Relaxed surfaces of Ti4Ta2C5 (C2/m)

Miller indices refer to the conventional cell with roughly a = 5.4 Å, b = 9.3 Å, c = 5.4 Å, beta = 109.8°. A slab's termination, or an adsorbate's site, needn't be the most stable one. Unless it was free, the lattice is the bulk crystal's, which may come from another functional.

A (131) slab (25 C, 10 Ta and 20 Ti atoms), relaxed in r2SCAN:
55
Lattice="6.914 0 0 -2.7418 8.3225 0 0 0 23.8634" pbc="T T F"
C 2.109 0.653 7.478
C -0.656 2.058 7.543
C 3.525 3.47 7.471
C 0.724 4.86 7.52
C 2.162 7.605 7.49
Ti 4.135 1.366 7.575
Ti 2.702 5.468 7.606
Ta -0.011 0.112 7.677
Ti 1.494 2.731 7.665
Ta -1.303 4.004 7.671
Ti 0.172 6.999 7.655
Ti 2.082 0.638 9.732
C 1.444 2.754 9.745
C -1.309 4.13 9.731
Ti 0.735 4.853 9.668
C 2.824 5.524 9.735
C 0.066 6.915 9.719
C -2.687 8.321 9.737
Ti -0.525 2.124 9.807
Ta 3.46 3.545 9.769
Ti -1.945 6.208 9.841
Ta 2.17 7.5 9.769
Ti -2.715 8.319 11.828
C 2.149 0.67 11.932
C -0.63 2.051 11.923
Ta 1.503 2.644 11.936
C 3.557 3.45 11.94
Ti 5.535 4.073 11.891
C -2 6.213 11.923
Ta 0.054 7.018 11.928
C 2.187 7.612 11.94
Ti 4.272 1.344 12.036
Ti 2.936 5.589 11.972
Ti 3.501 3.454 14.023
Ti 2.217 0.702 14.132
C 4.244 1.341 14.126
Ta -0.613 2.162 14.094
C 1.491 2.748 14.144
C -1.267 4.138 14.129
C 2.866 5.533 14.133
Ta -1.903 6.118 14.094
C 0.113 6.908 14.119
Ti 2.082 7.538 14.056
Ti 0.822 4.809 14.196
Ta 4.309 1.228 16.187
Ti 1.385 2.663 16.208
Ta 2.86 5.659 16.192
Ti 0.063 6.932 16.199
Ti -1.145 4.194 16.257
C 0.833 4.803 16.343
C 2.213 7.604 16.32
Ti -2.578 8.296 16.289
C 2.19 0.687 16.385
C -0.605 2.057 16.373
C -1.968 6.192 16.392

A (10-1) slab (25 C, 10 Ta and 20 Ti atoms), relaxed in r2SCAN:
55
Lattice="6.1738 0 0 0 9.3132 0 0 0 23.9173" pbc="T T F"
C 1.555 1.551 7.542
C 4.633 1.583 7.485
C 1.543 4.657 7.55
C 4.633 7.73 7.485
C 1.555 7.763 7.542
Ta 3.117 0 7.712
Ta 6.168 0 7.728
Ti 0.077 2.989 7.652
Ti 3.027 2.968 7.683
Ti 0.077 6.324 7.652
Ti 3.027 6.345 7.683
Ta 1.546 4.657 9.652
C 6.173 0 9.785
Ti 1.503 1.64 9.82
Ti 4.664 1.627 9.759
C 0.001 3.094 9.765
C 3.084 3.083 9.766
C 0.001 6.219 9.765
C 3.084 6.23 9.766
Ti 1.503 7.673 9.82
Ti 4.664 7.687 9.759
Ta 4.63 4.657 9.877
Ta 6.161 0 11.827
Ti 3.116 3.003 11.932
Ti 3.116 6.31 11.932
C 1.531 1.569 11.959
C 4.617 1.573 11.959
Ti 6.119 3.003 11.985
C 4.617 4.657 11.959
Ti 6.119 6.31 11.985
C 1.531 7.744 11.959
C 4.617 7.74 11.959
Ta 3.074 0 12.09
Ta 4.605 4.657 14.041
C 3.062 0 14.133
Ti 1.558 1.64 14.097
Ti 1.558 7.673 14.097
Ti 4.571 1.627 14.159
C 3.06 3.094 14.152
C 6.15 3.083 14.152
C 3.06 6.219 14.152
C 6.15 6.23 14.152
Ti 4.571 7.687 14.159
Ta 1.515 4.657 14.265
Ta 3.067 0 16.19
Ta 6.118 0 16.205
Ti 0.034 2.968 16.234
Ti 0.034 6.345 16.234
Ti 2.984 2.989 16.266
Ti 2.984 6.324 16.266
C 1.507 1.551 16.375
C 4.602 1.583 16.433
C 1.518 4.657 16.367
C 4.602 7.73 16.433
C 1.507 7.763 16.375
